Relaxed surfaces of Hf5O9S (P21/c)

Miller indices refer to the conventional cell with roughly a = 27.4 Å, b = 5.2 Å, c = 5.3 Å, beta = 99.8°. A slab's termination, or an adsorbate's site, needn't be the most stable one. Unless it was free, the lattice is the bulk crystal's, which may come from another functional.

A (21-1) slab (60 Hf, 108 O and 12 S atoms), relaxed in r2SCAN with the first 75 atoms held:
180
Lattice="7.3969 0 0 -3.2285 27.0702 0 0 0 27.5414" pbc="T T F"
S -0.231 13.897 11.501
Hf 5.775 7.779 11.631
O -1.153 18.344 11.558
Hf 4.548 19.482 11.711
O 2.487 20.405 11.682
O -1.061 20.887 11.747
S 3.2 13.938 11.776
Hf 2.2 26.946 11.883
Hf 0.578 19.524 11.991
O 5.078 11.805 12.121
O 3.843 25.575 12.144
O 0.262 26.101 12.177
Hf -1.793 26.991 12.187
O 7.144 1.03 12.411
O 4.676 1.706 12.441
O 1.549 6.152 12.357
O -0.355 23.654 12.496
Hf 2.987 2.815 12.666
O 0.932 3.705 12.675
O 4.748 4.231 12.708
O 3.514 18.001 12.732
Hf 0.617 10.282 12.861
Hf 6.391 2.86 12.969
O 2.255 8.919 13.105
Hf 4.043 10.324 13.141
S 5.391 15.868 13.076
O 6.104 9.402 13.17
Hf 2.816 22.027 13.221
O 2.347 11.462 13.294
S 1.425 15.909 13.351
O 5.467 6.971 13.469
O 4.448 20.672 13.469
O 0.891 21.156 13.543
Hf -1.175 22.072 13.522
Hf 5.535 13.201 13.568
O 2.195 1.223 13.697
O -0.133 12.038 13.675
O 4.537 23.187 13.734
O 0.325 18.686 13.843
O 2.068 23.85 13.807
Hf 1.522 13.249 13.891
Hf 0.381 24.965 14.008
O -1.674 25.855 14.015
O 2.14 26.381 14.05
Hf 1.252 5.343 14.197
Hf 3.786 25.01 14.31
O 2.898 3.972 14.457
O 6.711 4.498 14.493
Hf 4.657 5.388 14.499
Hf 3.515 17.104 14.616
O 2.969 6.503 14.7
O 4.712 11.667 14.665
O 6.071 2.06 14.81
O 0.5 7.166 14.773
O 5.17 18.316 14.832
Hf -0.497 17.152 14.939
Hf 6.213 8.282 14.986
O 4.146 9.197 14.964
O 0.589 9.681 15.038
O -0.429 23.382 15.038
S 3.612 14.444 15.156
O 2.691 18.891 15.213
Hf 2.222 8.327 15.286
O -1.066 20.952 15.337
S -0.353 14.485 15.431
Hf 0.995 20.029 15.366
O 2.783 21.434 15.402
Hf 1.875 0.423 15.538
Hf 4.421 20.071 15.646
Hf 5.278 0.468 15.842
O 1.524 12.352 15.776
O 0.29 26.122 15.799
O 4.105 26.648 15.832
O 5.393 6.7 16.012
O 3.59 1.578 16.066
O 5.847 1.179 7.541
O 3.28 0.811 8.42
O 3.858 25.754 8.434
O 0.892 11.652 8.516
O 0.093 25.376 8.494
Hf -1.618 26.525 8.513
Hf 1.844 26.714 8.521
O 0.865 1.261 8.844
O 3.131 23.024 8.809
Hf 6.493 2.372 8.987
O 4.574 3.475 9.048
O 0.898 3.686 9.066
O 5.852 8.821 9.278
Hf 2.549 2.479 9.36
S 1.424 15.394 9.386
O 2.286 9.21 9.475
Hf 0.222 10.049 9.515
Hf 4.23 9.974 9.5
O 3.442 11.96 9.522
O 5.86 11.304 9.574
S 5.129 15.484 9.618
O 1.547 6.449 9.807
O 0.633 20.317 9.765
Hf 1.602 12.823 9.892
O 4.506 20.798 9.922
Hf -0.993 21.514 9.855
Hf 2.438 21.528 9.907
O 0.705 22.761 10.031
O -1.714 23.441 9.956
O 5.655 0.835 10.055
Hf 3.813 24.331 10.085
O 3.832 18.25 10.253
O 1.93 25.432 10.325
Hf 5.039 12.983 10.379
O -1.673 25.947 10.387
Hf 0.012 24.539 10.57
Hf 4.787 4.766 10.662
Hf 0.814 4.911 10.789
O 6.438 3.466 10.86
O 2.856 3.992 10.897
O 6.459 6.008 10.891
O 4.075 6.708 10.946
O 0.884 11.217 11.039
O 2.298 1.524 11.114
Hf 2.243 7.705 11.109
Hf -0.34 16.438 11.094
Hf 3.053 16.739 11.078
O 1.235 17.78 11.117
O 0.271 8.713 11.273
O 4.189 9.25 11.343
O 3.064 22.871 11.369
O 3.569 24.138 16.173
O 1.187 2.21 16.277
O 4.779 4.246 16.272
O 1.22 4.77 16.304
Hf 6.793 3.244 16.423
O 0.02 18.533 16.425
Hf 2.838 3.476 16.51
Hf 4.4 10.863 16.618
O 6.067 9.444 16.747
S 1.843 16.378 16.659
O 2.513 9.875 16.833
S 5.267 16.474 16.937
Hf -0.761 22.481 16.935
Hf 0.567 10.95 16.955
O 2.026 7.385 17.106
O -1.233 12.005 17.104
O 0.896 21.033 17.179
O 6.036 1.703 17.284
O 4.734 21.587 17.25
O 3.776 12.621 17.406
Hf 1.991 13.707 17.373
Hf 5.386 13.925 17.408
O 4.171 19.115 17.462
Hf 2.821 22.633 17.46
O 0.956 23.56 17.538
O -1.472 24.224 17.569
Hf 4.16 25.462 17.618
O 2.109 26.205 17.646
Hf 0.213 25.483 17.68
O -1.425 26.691 17.736
Hf 5.113 5.761 17.79
O 6.741 4.535 18.112
O 3.074 4.755 18.131
Hf 0.007 17.346 18.127
Hf 1.167 5.872 18.177
O -0.605 6.987 18.256
O 1.24 12.208 18.304
Hf 2.58 8.622 18.622
Hf 6.039 8.797 18.617
Hf 3.442 17.487 18.581
O 4.379 7.433 18.714
O 0.558 9.54 18.658
O 4.34 9.946 18.665
O 3.478 23.962 18.727
S -0.089 14.901 18.892
O 1.613 18.364 18.956
O -0.806 19.007 18.995
Hf 4.824 20.243 18.997
Hf 0.838 20.333 19.011
S 3.624 14.978 19.117
O 2.766 21.134 19.08
O -0.801 21.512 19.137
O 1.797 7.08 19.612
O 4.137 18.648 19.977

A (001) slab (40 Hf, 72 O and 8 S atoms), relaxed in r2SCAN with the first 50 atoms held:
120
Lattice="5.127 0 0 0 27.2131 0 0 0 25.3908" pbc="T T F"
O 0.902 0.956 10.844
O 0.915 6.082 10.774
O 0.961 17.828 10.918
O 0.92 23.02 10.89
Hf 4.915 4.399 11.122
Hf 4.93 9.555 11.063
S 2.371 15.168 11.229
Hf 4.9 16.176 11.218
Hf 4.916 21.34 11.247
Hf 4.914 26.475 11.181
Hf 2.352 7.307 11.521
S 4.935 13.48 11.539
Hf 2.351 2.173 11.587
Hf 2.337 12.471 11.551
Hf 2.352 24.249 11.646
Hf 2.367 19.093 11.705
O 3.466 0.479 11.924
O 3.483 5.627 11.878
O 3.525 10.819 11.85
O 3.478 22.566 11.994
O 3.654 17.539 12.19
O 1.252 3.764 12.54
O 1.253 8.878 12.462
O 1.26 20.672 12.645
O 1.25 25.84 12.6
O 3.867 8.454 12.745
O 3.877 3.286 12.791
O 3.874 20.248 12.928
O 3.875 25.362 12.851
O 1.473 11.587 13.201
O 1.649 6.56 13.397
O 1.661 1.434 13.467
O 1.602 18.307 13.541
O 1.644 23.498 13.513
Hf 2.775 4.877 13.745
Hf 2.76 10.033 13.686
Hf 2.79 16.655 13.84
Hf 2.776 26.953 13.804
S 0.192 15.646 13.852
Hf 2.774 21.819 13.87
Hf 0.211 7.785 14.144
Hf 0.213 2.651 14.21
Hf 0.227 12.949 14.173
S 2.756 13.958 14.162
Hf 0.196 19.571 14.328
Hf 0.212 24.727 14.269
O 4.225 0.957 14.547
O 4.207 6.105 14.501
O 4.165 11.297 14.473
O 4.212 23.044 14.617
O 4.15 7.827 7.627
O 4.109 2.751 7.677
O 4.062 24.846 7.739
O 1.621 10.459 7.769
O 3.979 19.719 7.808
O 1.623 5.544 7.984
O 1.585 0.457 8.066
O 1.533 22.542 8.113
O 1.463 17.437 8.242
Hf 2.946 9.089 8.527
S 0.089 14.753 8.517
Hf 2.846 3.993 8.57
Hf 2.806 26.098 8.632
Hf 0.612 11.803 8.747
Hf 2.742 20.985 8.707
Hf 0.272 6.741 8.808
Hf 2.504 15.796 8.8
Hf 0.2 1.643 8.875
S 2.776 13.069 8.901
Hf 0.155 23.731 8.934
Hf 0.034 18.598 9.023
O 4.274 10.375 9.197
O 4.145 5.245 9.294
O 4.122 0.118 9.353
O 4.083 22.208 9.422
O 3.894 17.123 9.565
O 1.38 8.32 9.697
O 1.297 3.254 9.763
O 1.271 25.34 9.818
O 1.224 20.194 9.881
O 3.785 2.883 10.247
O 3.852 8.03 10.226
O 3.77 24.969 10.303
O 3.75 19.853 10.376
O 1.194 11.062 10.514
O 3.933 18.064 14.877
O 1.377 9.273 15.014
O 1.357 4.157 15.088
O 1.342 26.243 15.144
O 1.275 21.095 15.164
O 3.903 8.932 15.51
O 3.856 3.786 15.573
O 3.83 25.872 15.628
O 3.747 20.805 15.694
O 1.233 12.003 15.825
O 1.005 1.795 16.038
O 1.044 6.918 15.969
O 0.981 23.881 16.097
O 0.853 18.75 16.194
Hf 5.093 10.528 16.367
Hf 4.927 0.269 16.516
Hf 4.972 5.395 16.457
S 2.351 16.057 16.49
Hf 2.623 13.33 16.591
Hf 4.515 17.323 16.644
Hf 4.855 22.385 16.583
Hf 2.385 8.141 16.684
Hf 2.321 3.027 16.758
Hf 2.281 25.133 16.82
S 5.038 14.373 16.874
Hf 2.181 20.037 16.864
O 3.664 11.689 17.149
O 3.542 1.455 17.325
O 3.593 6.584 17.278
O 3.504 23.582 17.407
O 1.148 9.406 17.582
O 3.506 18.667 17.622
O 1.065 4.279 17.652
O 1.018 26.375 17.713
O 0.977 21.299 17.764
